Relaxed structures from a DFT study of these cases:
- the reaction Hf* + 4 F* + 2 H2(g) → Hf vacancy + HfH2F2(g) + 2 HF(g) at a top Hf atom (originally bonded to 5 F and 1 O) on amorphous HfO2 with 6.7 F per nm²
- the reaction HfH* + F* + SiH4(g) → HfH2* + SiH3F(g) at a top Hf atom (originally bonded to 5 F and 1 O) on amorphous HfO2 with 6.7 F per nm²
- the reaction Hf* + 4 F* + 2 SiH4(g) → Hf vacancy + HfH2F2(g) + 2 SiH3F(g) at a top Hf atom (originally bonded to 5 F and 1 O) on amorphous HfO2 with 6.7 F per nm²
- a top Hf atom (originally bonded to 5 F and 1 O) carrying 1 H (the surface has 1 F fewer) on amorphous HfO2 with 6.7 F per nm²
- a top Hf atom (originally bonded to 5 F and 1 O) carrying 2 H (the surface has 2 F fewer) on amorphous HfO2 with 6.7 F per nm²
- the reaction HfH2* + 2 F* → Hf vacancy + HfH2F2(g) at a top Hf atom (originally bonded to 5 F and 1 O) on amorphous HfO2 with 6.7 F per nm²
- the reaction HfH* + F* + H2(g) → HfH2* + HF(g) at a top Hf atom (originally bonded to 5 F and 1 O) on amorphous HfO2 with 6.7 F per nm²
- the reaction Hf* + 4 F* → Hf vacancy + HfF4(g) at a top Hf atom (originally bonded to 5 F and 1 O) on amorphous HfO2 with 6.7 F per nm²

They can include metastable forms and reference structures, such as a clean host or a free molecule. Learned potentials proposed many of the starting structures, and made any amorphous part.

A slab (F6H8Hf28O55), relaxed in r2SCAN+rVV10 with the first 49 atoms held:
97
Lattice="11.0452 0 0 -0.3012 10.8186 0 0 0 32.5" pbc="T T F"
H 3.936 6.808 6
O 4.147 7.473 6.655
H 0.503 1.544 7.021
H 2.618 3.776 7.005
O 1.034 0.885 7.479
O 1.971 3.436 7.627
H 6.892 8.544 7.691
O 1.544 9.102 7.869
O 9.528 8.735 8.066
Hf 3.057 7.979 8.209
H 4.377 10.627 8.22
O 2.018 6.307 8.3
O 4.565 9.685 8.312
O 6.901 8.257 8.61
Hf -0.088 9.996 8.559
O 10.165 4.413 8.75
Hf 2.333 1.742 8.914
O 4.261 1.958 8.916
Hf 1.026 4.792 8.981
H 6.879 6.044 8.958
O 9.872 0.572 9.287
O 6.962 5.309 9.578
O 7.571 2.533 9.751
Hf 8.725 8.243 9.782
O 1.72 0.124 9.932
Hf 5.617 9.168 10.042
O 1.548 3.061 10.13
Hf 8.717 4.309 10.109
O 3.958 7.954 10.117
Hf 5.618 2.347 10.356
O 9.403 6.454 10.389
O 10.53 9.066 10.431
O 5.564 0.263 10.567
Hf 8.797 1.012 10.78
O 7.66 9.826 10.836
O 0.983 5.385 10.872
O 5.046 4.194 10.951
O 6.887 7.56 10.973
O 9.74 2.813 11.216
Hf 6.206 5.764 11.69
O 1.466 8.172 11.661
Hf 0.733 10.249 11.7
Hf -0.152 6.857 11.828
Hf 0.517 3.438 11.92
O 7.726 4.499 11.956
O 4.279 2.079 12.061
O 6.846 1.814 12.203
Hf 3.387 7.977 12.179
O 5.192 9.052 12.168
O 9.94 0.181 12.271
O 0.971 1.491 12.352
O 4.182 6.144 12.358
O 10.299 5.039 12.609
O 2.771 10.193 12.584
Hf 5.154 0.32 12.651
Hf 7.391 8.708 12.745
Hf 4.038 3.963 12.817
O 9.405 8.119 12.824
O 2.05 4.079 13.18
O 6.856 6.841 13.391
O 6.698 10.458 13.522
Hf 7.391 3.179 13.609
O 5.778 4.398 13.664
O 0.414 9.89 13.734
O 0.396 6.854 13.929
Hf 10.729 1.056 13.997
O -0.048 3.138 14.245
O 2.987 8.086 14.234
O 8.796 1.774 14.341
O 3.801 2.732 14.548
O 4.444 0.119 14.557
Hf 10.308 5.131 14.593
O 8.322 4.739 14.74
Hf 10.135 8.61 14.776
Hf 2.227 10.1 14.765
O 7.871 8.671 14.921
O 1.531 1.172 15.027
O 6.408 1.918 14.997
Hf 1.909 3.282 15.119
Hf 7.788 0.226 15.191
Hf 7.505 6.605 15.242
O 3.324 5.194 15.301
Hf 1.938 6.834 15.394
O 9.518 10.513 15.362
O 9.493 6.819 15.627
O 0.866 5.011 15.833
F 5.516 7.181 15.805
Hf 4.633 1.609 15.921
O 0.984 8.604 15.866
F 3.353 0.025 16.649
F 6.439 0.16 16.73
Hf 4.661 5.495 16.68
F 5.186 3.507 16.85
F 2.85 2.644 16.86
F 6.794 5.531 16.879
H 3.22 6.939 16.941
H 4.109 5.441 18.415

A slab (F6H8Hf28O55), relaxed in r2SCAN+rVV10 with the first 49 atoms held:
97
Lattice="11.0452 0 0 -0.3012 10.8186 0 0 0 32.5" pbc="T T F"
H 3.936 6.808 6
O 4.147 7.473 6.655
H 0.503 1.544 7.021
H 2.618 3.776 7.005
O 1.034 0.885 7.479
O 1.971 3.436 7.627
H 6.892 8.544 7.691
O 1.544 9.102 7.869
O 9.528 8.735 8.066
Hf 3.057 7.979 8.209
H 4.377 10.627 8.22
O 2.018 6.307 8.3
O 4.565 9.685 8.312
O 6.901 8.257 8.61
Hf -0.088 9.996 8.559
O 10.165 4.413 8.75
Hf 2.333 1.742 8.914
O 4.261 1.958 8.916
Hf 1.026 4.792 8.981
H 6.879 6.044 8.958
O 9.872 0.572 9.287
O 6.962 5.309 9.578
O 7.571 2.533 9.751
Hf 8.725 8.243 9.782
O 1.72 0.124 9.932
Hf 5.617 9.168 10.042
O 1.548 3.061 10.13
Hf 8.717 4.309 10.109
O 3.958 7.954 10.117
Hf 5.618 2.347 10.356
O 9.403 6.454 10.389
O 10.53 9.066 10.431
O 5.564 0.263 10.567
Hf 8.797 1.012 10.78
O 7.66 9.826 10.836
O 0.983 5.385 10.872
O 5.046 4.194 10.951
O 6.887 7.56 10.973
O 9.74 2.813 11.216
Hf 6.206 5.764 11.69
O 1.466 8.172 11.661
Hf 0.733 10.249 11.7
Hf -0.152 6.857 11.828
Hf 0.517 3.438 11.92
O 7.726 4.499 11.956
O 4.279 2.079 12.061
O 6.846 1.814 12.203
Hf 3.387 7.977 12.179
O 5.192 9.052 12.168
O 9.94 0.182 12.272
O 0.969 1.494 12.356
O 4.181 6.142 12.358
O 10.305 5.041 12.617
O 2.767 10.198 12.582
Hf 5.155 0.324 12.653
Hf 7.387 8.71 12.746
Hf 4.043 3.965 12.827
O 9.4 8.105 12.829
O 2.054 4.079 13.18
O 6.815 6.85 13.395
O 6.705 10.462 13.508
Hf 7.396 3.167 13.61
O 5.787 4.401 13.677
O 0.409 9.888 13.733
O 0.413 6.852 13.936
Hf 10.735 1.056 14.003
O 2.991 8.093 14.226
O 8.802 1.768 14.346
O -0.037 3.14 14.263
O 3.805 2.712 14.538
O 4.449 0.099 14.557
Hf 10.323 5.13 14.603
O 8.337 4.719 14.738
Hf 10.125 8.602 14.781
Hf 2.224 10.105 14.761
O 7.852 8.669 14.919
O 1.538 1.172 15.032
O 6.408 1.892 14.967
Hf 1.929 3.293 15.124
Hf 7.79 0.211 15.186
Hf 7.487 6.562 15.215
O 3.353 5.174 15.297
Hf 1.942 6.846 15.396
O 9.519 10.505 15.364
O 9.48 6.81 15.63
O 0.884 5.022 15.846
Hf 4.644 1.597 15.917
H 5.62 7.075 15.855
O 0.974 8.601 15.863
F 3.355 0.023 16.646
H 6.727 5.405 16.605
F 6.437 0.166 16.727
Hf 4.745 5.489 16.659
F 5.257 3.483 16.788
F 2.885 2.656 16.865
F 3.293 7.066 16.963
F 4.554 5.441 18.541

A slab (F6H8Hf28O55), relaxed in r2SCAN+rVV10 with the first 49 atoms held:
97
Lattice="11.0452 0 0 -0.3012 10.8186 0 0 0 32.5" pbc="T T F"
H 3.936 6.808 6
O 4.147 7.473 6.655
H 0.503 1.544 7.021
H 2.618 3.776 7.005
O 1.034 0.885 7.479
O 1.971 3.436 7.627
H 6.892 8.544 7.691
O 1.544 9.102 7.869
O 9.528 8.735 8.066
Hf 3.057 7.979 8.209
H 4.377 10.627 8.22
O 2.018 6.307 8.3
O 4.565 9.685 8.312
O 6.901 8.257 8.61
Hf -0.088 9.996 8.559
O 10.165 4.413 8.75
Hf 2.333 1.742 8.914
O 4.261 1.958 8.916
Hf 1.026 4.792 8.981
H 6.879 6.044 8.958
O 9.872 0.572 9.287
O 6.962 5.309 9.578
O 7.571 2.533 9.751
Hf 8.725 8.243 9.782
O 1.72 0.124 9.932
Hf 5.617 9.168 10.042
O 1.548 3.061 10.13
Hf 8.717 4.309 10.109
O 3.958 7.954 10.117
Hf 5.618 2.347 10.356
O 9.403 6.454 10.389
O 10.53 9.066 10.431
O 5.564 0.263 10.567
Hf 8.797 1.012 10.78
O 7.66 9.826 10.836
O 0.983 5.385 10.872
O 5.046 4.194 10.951
O 6.887 7.56 10.973
O 9.74 2.813 11.216
Hf 6.206 5.764 11.69
O 1.466 8.172 11.661
Hf 0.733 10.249 11.7
Hf -0.152 6.857 11.828
Hf 0.517 3.438 11.92
O 7.726 4.499 11.956
O 4.279 2.079 12.061
O 6.846 1.814 12.203
Hf 3.387 7.977 12.179
O 5.192 9.052 12.168
O 9.939 0.182 12.273
O 0.97 1.494 12.353
O 4.18 6.144 12.358
O 10.304 5.041 12.615
O 2.767 10.195 12.584
Hf 5.157 0.323 12.651
Hf 7.388 8.711 12.746
Hf 4.04 3.963 12.82
O 9.402 8.108 12.821
O 2.051 4.08 13.183
O 6.825 6.85 13.4
O 6.7 10.463 13.512
Hf 7.393 3.172 13.61
O 5.783 4.399 13.662
O 0.41 9.89 13.732
O 0.404 6.856 13.938
Hf 10.734 1.058 14.002
O 2.985 8.088 14.233
O 8.8 1.77 14.341
O -0.041 3.14 14.261
O 3.806 2.722 14.542
O 4.447 0.11 14.555
Hf 10.318 5.13 14.599
O 8.333 4.728 14.736
Hf 10.121 8.611 14.773
Hf 2.226 10.106 14.76
O 7.875 8.685 14.909
O 1.538 1.173 15.028
O 6.409 1.905 14.98
Hf 1.924 3.29 15.125
Hf 7.793 0.214 15.187
Hf 7.495 6.576 15.229
O 3.342 5.175 15.309
Hf 1.922 6.856 15.408
O 9.525 10.517 15.369
O 9.479 6.815 15.63
O 0.876 5.022 15.843
Hf 4.641 1.601 15.918
O 0.965 8.609 15.866
F 5.613 7.237 15.964
F 3.355 0.018 16.644
H 6.719 5.379 16.58
F 6.442 0.166 16.728
Hf 4.706 5.484 16.661
F 5.233 3.501 16.814
F 2.877 2.638 16.861
F 3.231 7.04 17.007
H 4.259 5.293 18.418

A slab (F6H8Hf28O55), relaxed in r2SCAN+rVV10 with the first 49 atoms held:
97
Lattice="11.0452 0 0 -0.3012 10.8186 0 0 0 32.5" pbc="T T F"
H 3.936 6.808 6
O 4.147 7.473 6.655
H 0.503 1.544 7.021
H 2.618 3.776 7.005
O 1.034 0.885 7.479
O 1.971 3.436 7.627
H 6.892 8.544 7.691
O 1.544 9.102 7.869
O 9.528 8.735 8.066
Hf 3.057 7.979 8.209
H 4.377 10.627 8.22
O 2.018 6.307 8.3
O 4.565 9.685 8.312
O 6.901 8.257 8.61
Hf -0.088 9.996 8.559
O 10.165 4.413 8.75
Hf 2.333 1.742 8.914
O 4.261 1.958 8.916
Hf 1.026 4.792 8.981
H 6.879 6.044 8.958
O 9.872 0.572 9.287
O 6.962 5.309 9.578
O 7.571 2.533 9.751
Hf 8.725 8.243 9.782
O 1.72 0.124 9.932
Hf 5.617 9.168 10.042
O 1.548 3.061 10.13
Hf 8.717 4.309 10.109
O 3.958 7.954 10.117
Hf 5.618 2.347 10.356
O 9.403 6.454 10.389
O 10.53 9.066 10.431
O 5.564 0.263 10.567
Hf 8.797 1.012 10.78
O 7.66 9.826 10.836
O 0.983 5.385 10.872
O 5.046 4.194 10.951
O 6.887 7.56 10.973
O 9.74 2.813 11.216
Hf 6.206 5.764 11.69
O 1.466 8.172 11.661
Hf 0.733 10.249 11.7
Hf -0.152 6.857 11.828
Hf 0.517 3.438 11.92
O 7.726 4.499 11.956
O 4.279 2.079 12.061
O 6.846 1.814 12.203
Hf 3.387 7.977 12.179
O 5.192 9.052 12.168
O 9.942 0.185 12.271
O 0.971 1.495 12.356
O 4.181 6.143 12.358
O 10.302 5.042 12.618
O 2.768 10.197 12.582
Hf 5.16 0.324 12.651
Hf 7.388 8.703 12.745
Hf 4.039 3.962 12.819
O 9.403 8.113 12.829
O 2.051 4.08 13.183
O 6.844 6.839 13.389
O 6.707 10.458 13.514
Hf 7.395 3.178 13.608
O 5.78 4.395 13.667
O 0.411 9.89 13.734
O 0.415 6.853 13.935
Hf 10.735 1.058 14.002
O 2.98 8.092 14.226
O 8.8 1.775 14.344
O -0.041 3.141 14.263
O 3.801 2.717 14.537
O 4.449 0.106 14.554
Hf 10.31 5.132 14.604
O 8.321 4.731 14.749
Hf 10.127 8.607 14.78
Hf 2.226 10.108 14.758
O 7.848 8.658 14.927
O 1.535 1.172 15.033
O 6.407 1.901 14.971
Hf 1.923 3.296 15.127
Hf 7.785 0.228 15.186
Hf 7.487 6.592 15.238
O 3.321 5.158 15.327
Hf 1.927 6.854 15.401
O 9.51 10.507 15.358
O 9.494 6.819 15.628
H 5.551 7.005 15.692
O 0.869 5.026 15.846
Hf 4.637 1.599 15.915
O 0.969 8.605 15.868
F 3.355 0.016 16.643
F 6.431 0.171 16.728
Hf 4.701 5.478 16.666
F 5.256 3.507 16.782
F 2.89 2.635 16.861
F 6.818 5.575 16.929
F 3.324 7.098 16.945
H 4.198 5.324 18.415
